Relaxed structures: C2/c Bi2Ti4O11(100) on P4/nmm CaHCl(001)

1 cell of Bi2Ti4O11(100) on 4 of CaHCl(001), with [010] along [100]; the film is strained by +1.9% and +0.2% in the plane and −0.4% along its normal. The learned potential PET-MAD placed the film on the substrate, for up to three pairs of terminations. DFT then relaxed up to 6 Å on each side of the interface, with the rest of the substrate held and the rest of the film rigid, and the same atoms of each slab alone.

The interface (12 Bi, 24 Ca, 24 Cl, 24 H, 66 O and 24 Ti atoms), relaxed in r2SCAN+rVV10:
174
Lattice="3.8077 0 0 0 15.231 0 0 0 57.6" pbc="T T F"
Cl 1.905 0.006 6.739
Cl 1.905 3.813 6.739
Cl 1.905 7.621 6.739
Cl 1.905 11.429 6.739
Ca 0.002 1.907 7.887
Ca 0.002 5.715 7.887
Ca 0.002 9.522 7.887
Ca 0.002 13.33 7.887
H 3.806 0.002 9.197
H 1.902 1.907 9.197
H 3.806 3.809 9.197
H 1.902 5.715 9.197
H 3.806 7.617 9.197
H 1.902 9.523 9.197
H 3.806 11.425 9.197
H 1.902 13.33 9.197
Ca 1.901 0.003 10.508
Ca 1.901 3.811 10.508
Ca 1.901 7.618 10.508
Ca 1.901 11.426 10.508
Cl 0 1.904 11.567
Cl 0 5.712 11.567
Cl 0 9.519 11.567
Cl 0 13.327 11.567
Cl 1.904 0 13.611
Cl 1.904 3.808 13.611
Cl 1.904 7.615 13.611
Cl 1.904 11.423 13.611
Ca 0 1.904 14.671
Ca 0 5.712 14.671
Ca 0 9.519 14.671
Ca 0 13.327 14.671
H 0 0 15.993
H 1.904 1.904 15.993
H 0 3.808 15.993
H 1.904 5.712 15.993
H 0 7.615 15.993
H 1.904 9.519 15.993
H 0 11.423 15.993
H 1.904 13.327 15.993
Ca 1.904 0 17.316
Ca 1.904 3.808 17.316
Ca 1.904 7.615 17.316
Ca 1.904 11.423 17.316
Cl 0 1.904 18.375
Cl 0 5.712 18.375
Cl 0 9.519 18.375
Cl 0 13.327 18.375
Cl 1.904 0 20.419
Cl 1.904 3.808 20.419
Cl 1.904 7.615 20.419
Cl 1.904 11.423 20.419
Ca 3.806 13.351 21.388
Ca 3.806 1.913 21.465
Ca 3.804 5.713 21.549
Ca 3.803 9.466 21.523
H 3.805 11.485 22.687
H 1.899 13.384 22.713
H 3.805 0.002 22.767
H 1.901 1.888 22.788
H 3.807 3.768 22.808
H 1.897 9.505 22.776
H 1.898 5.683 22.866
H 3.798 7.555 22.913
Ca 1.901 11.52 23.901
Ca 1.903 3.745 24.121
Ca 1.9 15.223 24.066
Ca 1.875 7.503 24.352
Cl 0.015 9.666 24.932
Cl 3.793 13.299 25.206
Cl 3.805 1.839 25.283
Cl 0.001 5.553 25.298
O 1.738 7.779 26.955
Bi 3.092 9.476 27.688
O 1.349 10.783 28.118
O 3.108 4.901 28.395
Bi 1.649 6.537 28.672
O 3.207 7.973 29.31
O 1.269 3.156 29.695
Ti 3.196 3.67 29.73
O 3.216 10.675 29.901
Ti 1.302 11.054 29.941
O 3.177 1.754 30.576
O 1.302 9.345 30.835
O 1.292 12.584 30.901
Ti 1.27 1.628 31.072
O 3.175 4.818 31.1
Ti 3.217 9.043 31.154
O 1.308 15.166 31.833
O 3.094 7.426 31.971
Ti 1.274 13.445 32.509
O 1.28 2.55 32.581
Ti 3.185 5.752 32.677
O 3.189 10.067 32.664
O 3.188 13.172 32.919
O 1.272 5.537 33.011
O 1.29 11.738 33.783
O 3.172 4.083 33.875
Ti 1.25 3.813 33.957
Ti 3.221 11.429 33.958
Bi 2.883 0.815 34.429
Bi 1.597 8.429 34.43
O 3.232 6.941 34.501
O 1.247 14.558 34.501
O 1.343 2.247 35.194
O 3.133 9.865 35.193
O 1.228 4.721 35.754
O 3.247 12.339 35.754
O 3.148 0.033 36.437
O 1.328 7.647 36.437
Bi 3.5 6.165 36.514
Bi 0.978 13.781 36.514
Ti 1.317 3.159 36.991
Ti 3.155 10.776 36.991
O 3.205 2.852 37.099
O 1.272 10.469 37.099
O 1.294 1.412 37.968
O 3.181 9.028 37.967
Ti 3.19 1.183 38.323
O 1.284 4.468 38.323
Ti 1.286 8.799 38.322
O 3.194 12.082 38.324
O 1.192 7.088 39.093
O 3.283 14.704 39.094
O 3.192 2.095 39.888
Ti 1.283 5.39 39.884
O 1.281 9.713 39.886
Ti 3.187 13.006 39.885
O 3.181 5.152 40.236
O 1.294 12.769 40.236
O 1.27 3.714 41.109
O 3.203 11.33 41.109
Ti 3.153 3.412 41.217
Ti 1.317 11.028 41.217
Bi 0.979 0.413 41.689
Bi 3.501 8.027 41.69
O 1.328 6.54 41.76
O 3.151 14.157 41.76
O 3.247 1.846 42.454
O 1.229 9.464 42.452
O 3.132 4.32 43.013
O 1.343 11.938 43.014
O 3.232 7.245 43.697
O 1.245 14.863 43.697
Bi 1.596 5.764 43.773
Bi 2.882 13.38 43.773
Ti 3.221 2.758 44.25
Ti 1.251 10.375 44.251
O 1.301 2.451 44.359
O 3.176 10.067 44.359
O 3.196 1.008 45.184
O 1.282 8.714 45.369
Ti 1.277 0.789 45.511
O 1.285 11.789 45.504
O 3.182 4.036 45.619
Ti 3.192 8.434 45.808
O 1.376 14.4 46.317
O 3.152 6.674 46.408
O 1.282 1.816 47.045
Ti 3.19 4.977 47.12
Ti 1.27 12.701 47.051
O 3.191 9.257 47.397
O 3.184 12.489 47.374
O 1.28 4.843 47.63
O 1.281 11.08 48.216
Ti 1.257 2.904 48.44
Ti 3.173 10.848 48.365
O 3.185 3.403 48.508
O 1.239 13.788 48.93
Bi 2.894 0.078 49.109
O 1.335 1.577 49.703
O 3.217 11.347 50.117
Bi 0.928 12.81 50.791
O 3.113 14.239 50.911

The strained slab of C2/c Bi2Ti4O11(100) alone (12 Bi, 66 O and 24 Ti atoms), relaxed in r2SCAN+rVV10:
102
Lattice="3.8077 0 0 0 15.231 0 0 0 38.4" pbc="T T F"
O 1.342 7.532 7.414
Bi 3.533 8.956 7.496
O 1.222 10.414 8.182
O 3.104 5.01 8.627
Bi 1.572 6.492 9.232
O 3.21 8.014 9.365
O 1.262 3.148 9.786
Ti 3.192 3.649 9.868
Ti 1.267 10.931 9.935
O 3.159 10.704 10.091
O 3.168 1.732 10.671
O 1.259 9.298 10.931
O 1.248 12.534 10.896
Ti 1.26 1.593 11.175
O 3.165 4.713 11.285
Ti 3.176 9.087 11.254
O 1.288 15.123 11.88
O 3.066 7.366 11.956
Ti 1.251 13.361 12.482
O 1.266 2.523 12.681
Ti 3.166 5.769 12.804
O 3.156 9.974 12.814
O 3.159 13.098 12.946
O 1.253 5.547 13.123
O 1.259 11.698 13.842
O 3.152 4.076 13.992
Ti 1.225 3.807 14.052
Ti 3.197 11.423 14.053
Bi 2.859 0.808 14.524
Bi 1.572 8.422 14.525
O 3.207 6.935 14.595
O 1.222 14.552 14.595
O 1.318 2.241 15.289
O 3.108 9.859 15.287
O 1.204 4.715 15.849
O 3.223 12.333 15.849
O 3.124 0.027 16.532
O 1.303 7.641 16.532
Bi 3.476 6.159 16.608
Bi 0.954 13.775 16.608
Ti 1.292 3.153 17.086
Ti 3.13 10.77 17.086
O 3.18 2.846 17.194
O 1.248 10.462 17.194
O 1.27 1.406 18.063
O 3.157 9.022 18.062
Ti 3.166 1.177 18.417
O 1.26 4.461 18.418
Ti 1.261 8.793 18.417
O 3.17 12.075 18.419
O 1.167 7.082 19.188
O 3.259 14.697 19.189
O 3.168 2.088 19.983
Ti 1.258 5.384 19.979
O 1.257 9.706 19.981
Ti 3.163 13 19.98
O 3.157 5.146 20.331
O 1.269 12.762 20.331
O 1.246 3.707 21.204
O 3.178 11.323 21.204
Ti 3.129 3.406 21.312
Ti 1.293 11.022 21.312
Bi 0.955 0.407 21.784
Bi 3.476 8.021 21.785
O 1.303 6.534 21.855
O 3.126 14.15 21.855
O 3.222 1.839 22.548
O 1.204 9.457 22.547
O 3.108 4.314 23.108
O 1.319 11.931 23.108
O 3.207 7.239 23.792
O 1.22 14.857 23.791
Bi 1.572 5.757 23.868
Bi 2.858 13.374 23.868
Ti 3.196 2.751 24.345
Ti 1.226 10.368 24.345
O 1.276 2.445 24.454
O 3.152 10.061 24.453
O 3.171 1.001 25.279
O 1.257 8.708 25.464
Ti 1.252 0.782 25.606
O 1.261 11.782 25.599
O 3.158 4.03 25.714
Ti 3.167 8.428 25.902
O 1.351 14.393 26.412
O 3.127 6.668 26.503
O 1.257 1.809 27.139
Ti 1.245 12.695 27.146
Ti 3.166 4.971 27.215
O 3.166 9.251 27.491
O 3.16 12.483 27.468
O 1.256 4.837 27.725
O 1.256 11.074 28.311
Ti 1.233 2.898 28.534
Ti 3.149 10.842 28.46
O 3.16 3.397 28.603
O 1.214 13.781 29.024
Bi 2.869 0.071 29.204
O 1.31 1.571 29.798
O 3.192 11.34 30.211
Bi 0.904 12.803 30.885
O 3.089 14.232 31.006
